Relaxed point defects in Bi28Mo2O47 (P1)

Each is one defect in a periodic cell, named by the atoms that it adds and removes. Nearby atoms may have rearranged, and its site needn't be the most stable one. Unless it was free, the lattice is the bulk crystal's, which may come from another functional.

One O vacancy (Bi28Mo2O46), relaxed in r2SCAN+U:
76
Lattice="8.7523 0.0059 0.0188 -0.0047 8.8026 0.0394 -0.0066 -8.7627 17.2386" pbc="T T T"
Bi 8.59 8.761 0.116
Bi 5.034 6.908 0.264
O 2.261 3.055 1.23
O 8.204 4.68 1.332
O 0.928 7.579 1.443
O 3.787 0.291 1.53
O 8.235 1.608 1.506
O 5.379 3.2 1.489
O 6.763 7.493 1.488
Bi 4.316 4.638 2.573
Bi 0.736 2.697 2.752
Bi 7.825 6.279 2.828
Bi 2.561 -0.753 2.854
Bi 5.976 1.013 3.127
O 6.009 5.399 3.623
O 1.608 0.923 3.669
O 1.633 5.335 3.757
O 7.051 -0.547 4.436
O 4.403 -0.127 4.401
O 7.607 2.08 4.42
O 4.96 2.517 4.485
Mo 1.672 5.275 5.526
Bi 5.465 -1.514 5.769
Bi 8.463 0.489 5.755
Bi 3.491 1.512 5.84
Bi 6.467 3.48 5.77
O 0.119 -2.925 6.051
O 3.002 -2.501 6.066
O 1.894 3.592 6.053
O 4.476 -0.068 7.141
O 7.547 2.036 7.076
O 4.894 2.646 7.148
O 7.086 -0.59 7.166
O 6.016 -3.423 7.87
O 1.677 1.011 7.883
Bi 6.05 0.939 8.488
Bi 4.246 -4.332 8.679
Bi 7.736 -2.459 8.686
Bi 2.565 -0.778 8.724
Bi 0.711 2.732 8.686
O 6.624 -1.18 9.958
O 3.784 0.294 10.034
O 8.212 1.613 9.953
O 3.848 -2.663 10.1
O 2.29 3.129 10.131
O 5.29 3.293 10.07
O 8.156 -4.017 10.227
O 0.98 -1.17 10.21
Bi 5.037 -1.612 11.447
Bi 6.905 -5.122 11.491
Bi 8.609 0.069 11.492
Bi 3.357 1.938 11.478
Bi 1.526 -3.363 11.691
O 5.98 -3.37 12.282
O 1.577 1.039 12.291
O 2.67 -5.033 13.005
O 0.047 -4.478 13.016
O 3.187 -2.343 13.035
O 0.492 -1.852 12.99
Bi 1.09 -5.916 14.302
O 6.454 -6.194 14.369
Bi 4.079 -3.923 14.353
Bi 7.809 -2.815 14.396
Bi 2.141 -0.898 14.444
O 7.049 -0.421 14.356
O 4.11 0.633 14.352
Mo 5.881 0.932 14.401
O 2.657 -5.054 15.663
O 0.058 -4.523 15.739
O 3.169 -2.393 15.709
O 0.484 -1.903 15.797
O 1.672 -7.979 16.435
O 6.015 -3.48 16.468
Bi 1.507 -3.517 17.016
Bi 3.375 -6.971 17.222
Bi 6.962 -5.233 17.257

Pb in place of one Bi atom (Bi27Mo2O47Pb, charge -1), loosely relaxed in r2SCAN:
77
Lattice="8.7545 0.0035 0.0219 -0.0072 8.8003 0.0361 -0.0052 0.0336 17.2681" pbc="T T T"
Bi 3.455 1.868 0.066
Bi 6.958 3.527 0.06
Bi 8.694 8.739 0.075
Bi 5.066 7.095 0.17
O 2.367 3.028 1.445
O 8.232 4.631 1.352
O 3.889 0.157 1.486
O 0.935 7.545 1.508
O 6.686 7.529 1.504
O 8.216 1.561 1.561
O 5.396 3.124 1.575
O 3.925 6.035 1.588
Bi 7.83 6.269 2.826
Bi 0.733 2.619 2.859
Bi 4.321 4.331 2.923
Bi 2.643 7.905 2.872
Bi 6.122 0.888 3.061
O 1.72 0.89 3.712
O 6.09 5.268 3.747
O 1.458 5.282 3.812
O 7.216 8.106 4.404
O 7.644 1.931 4.459
O 5.015 2.467 4.454
O 4.53 8.588 4.465
Mo 1.831 5.198 5.54
Bi 8.611 0.386 5.777
Bi 3.599 1.351 5.815
Bi 6.552 3.37 5.819
O 3.505 5.724 5.801
Bi 5.607 7.148 5.78
O 1.642 3.513 6.053
O 0.718 6.267 6.391
O 7.689 1.943 7.129
O 4.994 2.51 7.118
O 7.196 8.12 7.173
O 4.522 8.563 7.175
O 6.13 5.235 7.824
O 1.721 0.886 7.852
Bi 6.178 0.767 8.541
Bi 0.738 2.62 8.661
Bi 4.32 4.343 8.674
Bi 7.842 6.238 8.709
Bi 2.666 7.895 8.74
O 8.231 1.461 9.942
O 6.7 7.583 9.882
O 3.86 0.221 10.035
O 3.939 6.066 10.019
O 2.421 3.092 10.057
O 5.343 3.176 10.076
O 8.2 4.634 10.213
O 1.074 7.473 10.222
Bi 3.451 1.894 11.441
Bi 5.07 7.106 11.488
Bi 8.702 8.754 11.536
Bi 6.972 3.588 11.564
Bi 1.639 5.327 11.668
O 1.592 1.105 12.189
O 6.096 5.375 12.303
O 3.292 6.448 12.763
O 2.708 3.783 13.047
O 0.045 4.201 13.032
O 0.674 6.782 13.106
O 4.827 0.079 13.801
O 7.698 0.611 13.997
O 5.819 2.773 14.295
Bi 1.187 2.761 14.362
Bi 4.056 4.91 14.444
Bi 7.927 5.77 14.467
Bi 2.246 7.611 14.512
Mo 6.085 1.047 14.58
O 2.784 3.589 15.709
O 0.02 4.166 15.699
O 0.479 6.946 15.801
O 6.041 0.736 16.333
O 1.74 0.885 16.514
O 6.004 5.354 16.56
Pb 1.555 5.243 17.291

Pb in place of one Bi atom (Bi27Mo2O47Pb, charge +1), loosely relaxed in r2SCAN:
77
Lattice="8.7545 0.0035 0.0219 -0.0072 8.8003 0.0361 -0.0052 0.0336 17.2681" pbc="T T T"
Bi 8.747 0.04 0.048
Bi 3.506 1.943 0.148
Bi 6.99 3.563 0.12
Pb 1.588 5.224 0.167
Bi 5.153 7.103 0.167
O 3.898 0.233 1.478
O 8.262 1.579 1.519
O 2.414 3.102 1.519
O 8.25 4.593 1.472
O 3.96 6.023 1.512
O 0.99 7.61 1.45
O 6.679 7.603 1.529
O 5.363 3.145 1.583
Bi 0.737 2.628 2.896
Bi 4.325 4.384 2.93
Bi 7.816 6.309 2.851
Bi 2.664 7.937 2.856
Bi 6.084 0.897 3.081
O 1.726 0.877 3.733
O 1.419 5.343 3.818
O 6.117 5.293 3.771
O 7.174 8.124 4.444
O 4.511 8.6 4.447
O 7.652 1.945 4.457
O 5.007 2.492 4.466
Mo 1.798 5.192 5.546
Bi 8.591 0.37 5.792
Bi 3.56 1.374 5.78
Bi 6.555 3.381 5.799
O 3.455 5.754 5.846
Bi 5.573 7.149 5.793
O 1.655 3.478 5.98
O 0.66 6.19 6.45
O 7.653 1.929 7.125
O 4.996 2.499 7.142
O 4.502 8.597 7.149
O 7.178 8.092 7.232
O 1.72 0.888 7.841
O 6.052 5.231 7.883
Bi 6.103 0.842 8.473
Bi 0.751 2.626 8.632
Bi 4.311 4.303 8.685
Bi 7.818 6.243 8.719
Bi 2.629 7.861 8.661
O 8.211 1.577 9.944
O 3.849 0.104 9.999
O 0.936 7.463 10.043
O 6.691 7.488 10.038
O 5.375 3.096 10.062
O 3.821 5.986 10.087
O 2.289 2.975 10.195
O 8.249 4.711 10.355
Bi 5.031 7.057 11.43
Bi 8.592 8.694 11.418
Bi 3.467 1.779 11.451
Bi 6.975 3.499 11.514
Bi 1.574 5.234 11.646
O 1.728 0.675 12.26
O 5.828 5.166 12.304
O 2.911 3.61 12.943
O 0.549 6.949 12.874
O 0.218 4.291 13.149
O 3.165 6.343 13.125
O 4.8 8.783 13.895
O 7.66 0.55 13.999
O 5.727 2.722 14.141
Bi 2.071 7.959 14.059
Bi 4.307 4.689 14.152
Mo 6.057 1.009 14.571
Bi 1.283 2.854 14.557
Bi 8.058 5.807 14.551
O 0.844 6.861 15.592
O 2.832 3.865 15.667
O 0.014 4.139 15.805
O 6.056 0.805 16.326
O 1.675 1.171 16.506
O 6.253 5.482 16.591

Pb in place of one Bi atom (Bi27Mo2O47Pb, atomic moments summing to 0.6 μB), loosely relaxed in r2SCAN:
77
Lattice="8.7545 0.0035 0.0219 -0.0072 8.8003 0.0361 -0.0052 0.0336 17.2681" pbc="T T T"
Bi 3.465 1.897 0.091
Bi 6.982 3.539 0.092
Pb 1.591 5.196 0.099
Bi 5.11 7.078 0.149
Bi 8.702 8.783 0.085
O 2.359 3.061 1.446
O 8.244 4.609 1.415
O 3.877 0.197 1.458
O 8.24 1.554 1.546
O 0.952 7.582 1.485
O 6.706 7.558 1.486
O 5.392 3.126 1.588
O 3.953 6.029 1.559
Bi 7.828 6.292 2.827
Bi 0.737 2.619 2.875
Bi 4.338 4.36 2.928
Bi 2.657 7.924 2.855
Bi 6.106 0.903 3.075
O 1.738 0.888 3.718
O 1.43 5.291 3.81
O 6.101 5.292 3.761
O 7.191 8.117 4.424
O 7.649 1.937 4.454
O 5.017 2.471 4.471
O 4.514 8.589 4.456
Mo 1.821 5.198 5.537
Bi 8.605 0.369 5.785
Bi 3.58 1.355 5.804
Bi 6.557 3.368 5.826
O 3.505 5.709 5.78
Bi 5.589 7.139 5.775
O 1.63 3.511 6.046
O 0.73 6.277 6.408
O 7.668 1.921 7.128
O 4.996 2.492 7.141
O 7.187 8.099 7.199
O 4.512 8.573 7.166
O 1.713 0.867 7.858
O 6.089 5.215 7.856
Bi 6.142 0.782 8.515
Bi 0.748 2.611 8.659
Bi 4.315 4.3 8.692
Bi 7.816 6.227 8.713
Bi 2.647 7.863 8.707
O 6.667 7.521 9.938
O 3.872 0.125 10.031
O 8.246 1.517 9.978
O 2.377 3 10.106
O 5.377 3.123 10.072
O 3.862 5.99 10.085
O 1.026 7.443 10.171
O 8.178 4.7 10.305
Bi 5.047 7.08 11.45
Bi 3.47 1.823 11.469
Bi 8.685 8.719 11.527
Bi 6.96 3.541 11.553
Bi 1.607 5.326 11.648
O 1.716 0.828 12.289
O 5.886 5.227 12.359
O 3.202 6.405 12.911
O 2.838 3.683 12.97
O 0.599 6.895 13.001
O 0.147 4.266 13.098
O 4.82 0.132 13.73
O 7.673 0.713 13.973
Bi 4.213 4.804 14.244
O 5.72 2.832 14.289
Bi 2.166 7.833 14.325
Bi 1.245 2.819 14.446
Bi 7.986 5.786 14.513
Mo 6.051 1.094 14.561
O 2.807 3.765 15.667
O 0.648 6.916 15.7
O 0.017 4.152 15.758
O 6.016 0.745 16.296
O 1.701 1.016 16.473
O 6.126 5.393 16.555

Nb in place of one Mo atom (Bi28MoNbO47, charge -1), loosely relaxed in r2SCAN:
77
Lattice="8.7545 0.0035 0.0219 -0.0072 8.8003 0.0361 -0.0052 0.0336 17.2681" pbc="T T T"
Bi 3.52 1.868 0.049
Bi 7.09 3.548 0.107
Bi 5.192 7.099 0.073
Bi 8.723 8.794 0.111
O 2.385 3.15 1.313
O 3.913 5.951 1.33
O 5.375 3.144 1.448
O 1.016 7.566 1.427
O 3.916 0.283 1.537
O 8.328 1.674 1.454
O 8.285 4.633 1.468
O 6.757 7.524 1.561
Bi 0.776 2.718 2.828
Bi 4.31 4.361 2.819
Bi 7.863 6.281 2.912
Bi 2.66 7.961 2.891
Bi 6.035 0.864 3.126
O 1.703 0.919 3.681
O 6.062 5.299 3.696
O 1.653 5.391 3.729
O 7.688 2.037 4.42
O 4.998 2.497 4.447
O 4.511 8.587 4.419
O 7.163 8.183 4.455
Nb 1.787 5.222 5.582
Bi 8.555 0.444 5.743
Bi 6.554 3.448 5.774
Bi 3.506 1.509 5.856
Bi 5.459 7.187 5.853
O 2.14 3.421 6.015
O 3.196 6.326 6.181
O 0.142 5.714 6.307
O 7.659 2.007 7.084
O 4.969 2.589 7.146
O 7.175 8.179 7.211
O 4.55 8.646 7.262
O 1.798 1 7.843
O 6.109 5.337 7.861
Bi 6.126 0.867 8.513
Bi 0.769 2.742 8.592
Bi 7.856 6.342 8.625
Bi 4.31 4.422 8.675
Bi 2.692 7.973 8.713
O 8.317 1.618 9.948
O 3.896 0.281 10.024
O 6.692 7.633 9.957
O 2.365 3.214 10.05
O 5.368 3.255 10.069
O 3.893 6.113 10.097
O 8.298 4.742 10.196
O 1.089 7.571 10.243
Bi 8.701 0.05 11.449
Bi 3.428 1.97 11.414
Bi 5.13 7.173 11.446
Bi 7.032 3.642 11.468
Bi 1.631 5.416 11.709
O 1.642 1.042 12.313
O 6.067 5.385 12.306
O 5.741 1.162 12.604
O 2.805 3.813 13.05
O 0.142 4.299 13.08
O 3.271 6.466 13.065
O 0.616 6.984 13.089
Mo 6.303 0.826 14.233
Bi 1.209 2.875 14.421
Bi 4.197 4.91 14.363
Bi 2.183 7.873 14.443
Bi 7.953 5.874 14.521
O 6.217 7.941 14.789
O 7.589 1.861 14.857
O 3.289 6.44 15.746
O 2.851 3.793 15.791
O 0.204 4.316 15.806
O 0.632 7.004 15.772
O 1.759 0.914 16.468
O 6.206 5.41 16.523
Bi 1.803 5.312 17.176

Nb in place of one Mo atom (Bi28MoNbO47, charge +1), loosely relaxed in r2SCAN:
77
Lattice="8.7545 0.0035 0.0219 -0.0072 8.8003 0.0361 -0.0052 0.0336 17.2681" pbc="T T T"
Bi 3.533 1.842 0.043
Bi 7.12 3.476 0.115
Bi 8.678 8.737 0.195
O 2.363 3.072 1.25
O 3.925 5.839 1.284
O 1.052 7.514 1.444
O 3.938 0.291 1.495
O 8.321 1.62 1.498
O 5.366 3.059 1.485
O 8.294 4.561 1.514
O 6.878 7.547 1.503
Bi 0.813 2.671 2.833
Bi 4.336 4.338 2.809
Bi 7.87 6.254 2.87
Bi 2.719 7.956 2.863
Bi 6.104 0.909 3.089
O 1.722 0.856 3.669
O 6.036 5.35 3.663
O 1.642 5.403 3.772
O 7.757 2.028 4.393
O 5.093 2.48 4.449
O 4.534 8.616 4.411
O 7.188 8.187 4.471
Mo 1.782 5.228 5.528
Bi 8.625 0.439 5.745
Bi 3.616 1.434 5.799
Bi 6.613 3.445 5.762
Bi 5.605 7.214 5.796
O 2.011 3.509 5.91
O 3.158 6.19 6.097
O 0.269 5.795 6.239
O 7.732 2.019 7.071
O 5.042 2.587 7.12
O 4.613 8.684 7.141
O 7.228 8.167 7.204
O 1.823 0.986 7.835
O 6.112 5.315 7.829
Bi 6.155 0.903 8.487
Bi 0.801 2.725 8.566
Bi 2.717 7.933 8.647
Bi 4.356 4.391 8.651
Bi 7.85 6.301 8.677
O 8.296 1.624 9.856
O 6.635 7.567 9.943
O 3.928 0.235 9.951
O 2.382 3.18 10.149
O 5.405 3.229 10.056
O 3.85 6.032 10.121
O 1.106 7.463 10.059
O 8.288 4.674 10.194
Bi 0.014 0.039 11.25
Bi 3.504 1.89 11.445
Bi 5.095 7.216 11.402
Bi 6.982 3.672 11.513
Bi 1.768 5.124 11.518
O 1.676 1.053 12.187
O 6.009 5.424 12.3
O 6.335 0.819 12.421
O 2.879 3.727 12.908
O 0.219 4.519 13.136
O 2.757 6.421 13.181
O 8.551 8.176 13.799
Nb 6.988 0.435 14.108
Bi 4.037 5.051 14.299
Bi 1.092 2.95 14.412
Bi 7.825 5.849 14.73
Bi 2.087 8.009 14.664
O 7.491 2.005 14.976
O 5.852 8.066 15.052
O 2.752 3.885 15.672
O 0.667 6.86 15.843
O 0.107 4.272 15.889
O 3.304 6.565 15.87
O 1.787 0.814 16.468
O 6.305 5.406 16.482
Bi 1.835 5.316 17.229
Bi 5.181 7.123 17.296

Nb in place of one Mo atom (Bi28MoNbO47, atomic moments summing to 0.7 μB), loosely relaxed in r2SCAN:
77
Lattice="8.7545 0.0035 0.0219 -0.0072 8.8003 0.0361 -0.0052 0.0336 17.2681" pbc="T T T"
Bi 7.124 3.463 0.109
Bi 8.718 8.757 0.097
O 2.4 3.055 1.306
O 3.935 5.935 1.341
O 3.947 0.281 1.449
O 1.078 7.53 1.412
O 8.315 1.64 1.52
O 5.376 3.088 1.48
O 8.32 4.617 1.451
O 6.806 7.562 1.528
Bi 0.836 2.676 2.822
Bi 4.336 4.356 2.792
Bi 7.868 6.273 2.842
Bi 2.724 7.951 2.815
Bi 6.147 0.894 3.065
O 1.742 0.872 3.66
O 6.082 5.304 3.671
O 1.643 5.461 3.795
O 7.735 2.019 4.418
O 5.076 2.499 4.429
O 4.576 8.621 4.423
O 7.232 8.186 4.458
Mo 1.833 5.222 5.537
Bi 6.608 3.451 5.74
Bi 8.642 0.465 5.758
Bi 3.634 1.421 5.762
Bi 5.637 7.222 5.805
O 1.968 3.48 5.853
O 3.286 6.078 6.098
O 0.39 5.862 6.322
O 7.753 2.052 7.094
O 5.058 2.568 7.099
O 7.237 8.202 7.196
O 4.605 8.667 7.153
O 6.122 5.319 7.84
O 1.809 1.005 7.857
Bi 6.16 0.924 8.49
Bi 0.802 2.754 8.583
Bi 4.386 4.393 8.648
Bi 7.874 6.322 8.716
Bi 2.709 7.95 8.653
O 8.282 1.689 9.884
O 3.917 0.249 9.957
O 5.433 3.201 10.036
O 3.895 6.07 10.045
O 1.058 7.494 10.045
O 6.68 7.587 9.983
O 2.319 3.163 10.25
O 8.313 4.698 10.204
Bi 8.74 0.055 11.295
Bi 5.087 7.173 11.429
Bi 3.525 1.854 11.49
Bi 7.005 3.643 11.503
Bi 1.777 5.089 11.556
O 1.755 0.885 12.247
O 5.95 5.354 12.273
O 6.236 0.993 12.459
O 2.885 3.719 12.962
O 0.266 4.515 13.112
O 3.026 6.454 13.068
O 8.314 8.073 13.658
Nb 6.821 0.335 14.098
Bi 4.101 5.041 14.34
Bi 1.146 2.948 14.429
Bi 2.351 8.129 14.49
Bi 7.77 5.905 14.746
O 5.799 7.738 14.875
O 7.396 1.696 15.231
O 2.736 3.858 15.672
O 3.236 6.543 15.833
O 0.099 4.24 15.865
O 0.466 6.88 15.984
O 1.782 0.868 16.423
O 6.258 5.386 16.505
Bi 1.695 5.401 17.18
Bi 3.521 1.898 17.278
Bi 5.159 7.136 17.289

N in place of one O atom (Bi28Mo2NO46, charge -1), loosely relaxed in r2SCAN:
77
Lattice="8.7545 0.0035 0.0219 -0.0072 8.8003 0.0361 -0.0052 0.0336 17.2681" pbc="T T T"
Bi 5.152 7.17 0.047
O 5.371 3.19 1.323
O 8.319 4.791 1.26
O 1.104 7.557 1.306
O 3.977 0.213 1.419
O 2.457 3.095 1.398
O 3.906 6.066 1.441
O 8.325 1.594 1.515
O 6.791 7.609 1.561
Bi 4.343 4.363 2.735
Bi 0.827 2.668 2.797
Bi 7.882 6.268 2.809
Bi 2.722 7.944 2.795
Bi 6.165 0.837 3.074
O 1.762 0.921 3.641
O 6.166 5.227 3.618
O 1.707 5.38 3.779
O 5.05 2.489 4.434
O 4.569 8.599 4.421
O 7.717 2.008 4.452
O 7.228 8.185 4.476
Mo 1.838 5.22 5.537
Bi 6.571 3.433 5.723
Bi 8.622 0.466 5.794
Bi 3.619 1.412 5.781
O 1.964 3.494 5.933
Bi 5.623 7.217 5.872
O 3.279 6.094 6.104
O 0.375 5.905 6.24
O 7.689 2.028 7.112
O 5.027 2.569 7.115
O 7.238 8.182 7.227
O 4.589 8.662 7.178
O 1.835 0.98 7.898
O 6.085 5.428 7.877
Bi 6.194 0.998 8.513
Bi 0.836 2.718 8.725
Bi 4.387 4.429 8.729
Bi 7.88 6.332 8.76
Bi 2.726 7.98 8.768
O 8.285 1.584 9.959
O 5.536 3.19 9.968
O 3.917 0.225 10.111
O 1.023 7.568 10.126
O 6.816 7.588 10.101
O 8.321 4.677 10.24
O 3.985 6.054 10.169
O 2.336 3.118 10.257
Bi 8.672 8.737 11.523
Bi 3.475 1.857 11.608
Bi 7.071 3.593 11.551
Bi 5.157 7.143 11.564
Bi 1.696 5.281 11.709
O 1.711 0.872 12.312
O 6.105 5.338 12.349
O 0.152 4.26 13.014
O 0.659 6.928 12.973
O 2.79 3.755 13.082
O 3.346 6.433 13.062
N 4.214 0.712 13.948
O 6.917 8.238 14.031
Bi 2.334 7.976 14.323
Bi 7.952 5.98 14.387
Mo 5.877 0.831 14.524
Bi 1.232 2.863 14.453
Bi 4.246 4.866 14.465
O 6.464 2.528 14.745
O 0.2 4.327 15.735
O 2.814 3.762 15.76
O 3.334 6.481 15.755
O 0.579 6.976 15.812
O 1.715 1.02 16.429
O 6.102 5.407 16.407
Bi 1.638 5.467 17.121
Bi 7.072 3.642 17.21
Bi 3.544 1.934 17.259
Bi 8.716 8.835 17.301

N in place of one O atom (Bi28Mo2NO46, charge +1), loosely relaxed in r2SCAN:
77
Lattice="8.7545 0.0035 0.0219 -0.0072 8.8003 0.0361 -0.0052 0.0336 17.2681" pbc="T T T"
Bi 5.163 7.166 0.052
O 5.376 3.164 1.347
O 8.379 4.808 1.294
O 1.083 7.57 1.31
O 3.978 0.224 1.423
O 8.333 1.645 1.442
O 2.504 3.045 1.395
O 3.99 6.12 1.386
O 6.726 7.604 1.518
Bi 0.823 2.657 2.801
Bi 4.406 4.36 2.779
Bi 7.894 6.323 2.806
Bi 2.732 7.961 2.82
Bi 6.124 0.877 3.077
O 1.726 0.895 3.636
O 6.227 5.194 3.605
O 1.641 5.391 3.734
O 7.718 2.022 4.416
O 5.038 2.583 4.373
O 4.536 8.663 4.405
O 7.188 8.203 4.459
Mo 1.788 5.253 5.497
Bi 6.612 3.47 5.704
Bi 8.612 0.457 5.771
Bi 3.599 1.473 5.781
O 1.934 3.53 5.905
Bi 5.592 7.244 5.865
O 3.222 6.151 6.04
O 0.32 5.93 6.199
O 7.719 2.04 7.093
O 5.053 2.596 7.072
O 7.21 8.19 7.212
O 4.567 8.701 7.159
O 1.854 1.001 7.842
O 6.08 5.468 7.842
Bi 6.178 1.019 8.478
Bi 0.836 2.72 8.671
Bi 4.392 4.464 8.685
Bi 7.875 6.365 8.729
Bi 2.734 8.001 8.728
O 8.302 1.601 9.941
O 5.521 3.217 9.936
O 3.936 0.269 10.046
O 3.989 6.074 10.146
O 1.027 7.597 10.1
O 6.82 7.608 10.103
O 8.33 4.694 10.219
O 2.337 3.12 10.25
Bi 3.481 1.859 11.528
Bi 7.062 3.609 11.476
Bi 5.174 7.136 11.527
Bi 8.689 8.775 11.465
Bi 1.688 5.251 11.681
O 1.762 0.838 12.3
O 6.132 5.356 12.334
O 0.16 4.219 13.012
O 0.619 6.906 12.973
O 2.8 3.757 13.095
O 3.314 6.413 13.073
N 4.29 0.692 14.122
O 6.738 8.111 14.233
Bi 2.226 7.907 14.293
Bi 1.273 2.842 14.449
Bi 4.225 4.891 14.447
Bi 7.96 5.884 14.359
Mo 5.741 0.539 15.02
O 6.52 2.13 15.089
O 0.22 4.303 15.739
O 2.843 3.746 15.785
O 3.374 6.497 15.767
O 0.624 6.948 15.759
O 1.769 1.008 16.45
O 6.124 5.481 16.479
Bi 1.653 5.464 17.113
Bi 0.013 0.056 17.239
Bi 3.559 1.937 17.283
Bi 7.107 3.685 17.293

N in place of one O atom (Bi28Mo2NO46, atomic moments summing to 0.7 μB), loosely relaxed in r2SCAN:
77
Lattice="8.7545 0.0035 0.0219 -0.0072 8.8003 0.0361 -0.0052 0.0336 17.2681" pbc="T T T"
Bi 3.54 1.906 0.019
Bi 5.159 7.151 0.069
O 8.328 4.784 1.285
O 1.09 7.558 1.316
O 3.97 0.222 1.425
O 2.474 3.074 1.413
O 5.386 3.184 1.354
O 3.952 6.077 1.436
O 8.333 1.587 1.519
O 6.763 7.59 1.568
Bi 0.825 2.657 2.818
Bi 4.372 4.359 2.772
Bi 7.886 6.283 2.829
Bi 2.727 7.96 2.816
Bi 6.16 0.849 3.085
O 6.185 5.218 3.639
O 1.759 0.916 3.663
O 1.701 5.391 3.765
O 7.725 2.004 4.445
O 5.056 2.517 4.424
O 4.553 8.615 4.418
O 7.214 8.182 4.474
Mo 1.827 5.232 5.525
Bi 6.593 3.44 5.73
Bi 8.621 0.45 5.796
Bi 3.616 1.437 5.785
O 1.941 3.503 5.917
Bi 5.607 7.22 5.871
O 3.273 6.097 6.093
O 0.367 5.927 6.224
O 7.701 2.019 7.109
O 5.038 2.581 7.111
O 7.225 8.177 7.229
O 4.581 8.674 7.175
O 1.834 0.982 7.874
O 6.09 5.431 7.865
Bi 6.186 0.989 8.503
Bi 0.829 2.713 8.7
Bi 4.391 4.439 8.713
Bi 7.876 6.341 8.75
Bi 2.727 7.986 8.752
O 8.293 1.586 9.953
O 5.52 3.207 9.976
O 3.922 0.24 10.084
O 1.032 7.572 10.128
O 6.809 7.595 10.097
O 2.333 3.121 10.245
O 8.321 4.687 10.241
O 3.982 6.062 10.164
Bi 7.062 3.609 11.528
Bi 5.159 7.142 11.546
Bi 8.686 8.757 11.501
Bi 3.47 1.865 11.562
Bi 1.695 5.278 11.695
O 1.728 0.872 12.313
O 6.12 5.357 12.354
O 0.152 4.265 13.026
O 0.655 6.925 12.985
O 2.788 3.749 13.085
O 3.33 6.42 13.066
N 4.284 0.678 13.98
O 6.925 8.29 14.085
Bi 2.283 7.935 14.318
Bi 1.236 2.861 14.448
Bi 7.956 5.943 14.375
Bi 4.23 4.869 14.455
Mo 5.861 0.79 14.697
O 6.456 2.478 14.687
O 0.194 4.331 15.737
O 2.809 3.757 15.77
O 3.335 6.477 15.759
O 0.605 6.974 15.79
O 6.106 5.415 16.448
O 1.731 1.02 16.455
Bi 1.645 5.465 17.113
Bi 8.745 0.044 17.281
Bi 7.084 3.659 17.257

Sb in place of one Mo atom (Bi28MoO47Sb, charge -1), loosely relaxed in r2SCAN:
77
Lattice="8.7545 0.0035 0.0219 -0.0072 8.8003 0.0361 -0.0052 0.0336 17.2681" pbc="T T T"
O 3.996 5.883 1.175
O 8.339 1.736 1.328
O 2.379 3.222 1.256
O 8.319 4.625 1.427
O 1.089 7.617 1.365
O 6.8 7.556 1.411
O 3.985 0.367 1.603
O 5.488 3.085 1.559
Bi 0.785 2.747 2.718
Bi 4.356 4.414 2.74
Bi 7.858 6.333 2.779
Bi 2.673 7.993 2.817
Bi 5.95 0.972 2.983
O 1.663 0.894 3.614
O 6.082 5.391 3.642
O 1.607 5.352 3.745
O 7.689 2.061 4.404
O 5.001 2.522 4.407
O 7.183 8.17 4.437
O 4.539 8.662 4.442
Mo 1.725 5.229 5.505
Bi 8.589 0.488 5.657
Bi 6.569 3.454 5.73
Bi 3.572 1.44 5.807
Bi 5.609 7.242 5.767
O 2.064 3.546 5.954
O 3.021 6.294 6.07
O 0.162 5.71 6.171
O 7.693 2.036 7.078
O 5.013 2.568 7.096
O 7.197 8.188 7.161
O 4.57 8.676 7.177
O 1.836 1.005 7.835
O 6.102 5.325 7.849
Bi 6.164 0.915 8.461
Bi 0.791 2.709 8.637
Bi 4.342 4.401 8.675
Bi 7.845 6.322 8.678
Bi 2.712 7.978 8.697
O 8.296 1.596 9.946
O 3.891 0.253 10.042
O 6.728 7.602 9.983
O 5.37 3.207 10.05
O 3.941 6.092 10.059
O 1.019 7.583 10.076
O 2.36 3.125 10.156
O 8.255 4.68 10.159
Bi 3.451 1.926 11.497
Bi 7.044 3.632 11.503
Bi 5.112 7.136 11.451
Bi 8.718 8.772 11.46
Bi 1.648 5.26 11.762
O 1.678 0.956 12.273
O 6.097 5.392 12.288
O 2.83 3.764 12.978
O 0.117 4.154 12.976
O 3.324 6.399 13.014
O 0.648 6.954 13.038
Sb 6.321 0.825 14.093
Bi 4.198 4.792 14.347
Bi 2.237 7.848 14.386
Bi 1.036 2.76 14.484
Bi 7.883 5.993 14.575
O 7.746 1.796 15.033
O 6.591 7.877 14.984
O 4.75 1.388 15.056
O 3.355 6.401 15.663
O 0.676 7.012 15.737
O 2.866 3.78 15.81
O 0.205 4.271 15.85
O 1.797 0.938 16.391
O 6.278 5.436 16.428
Bi 3.567 1.936 17.163
Bi 1.862 5.27 17.172
Bi 5.232 7.163 17.154
Bi 7.142 3.544 17.295
Bi 8.734 8.823 17.258
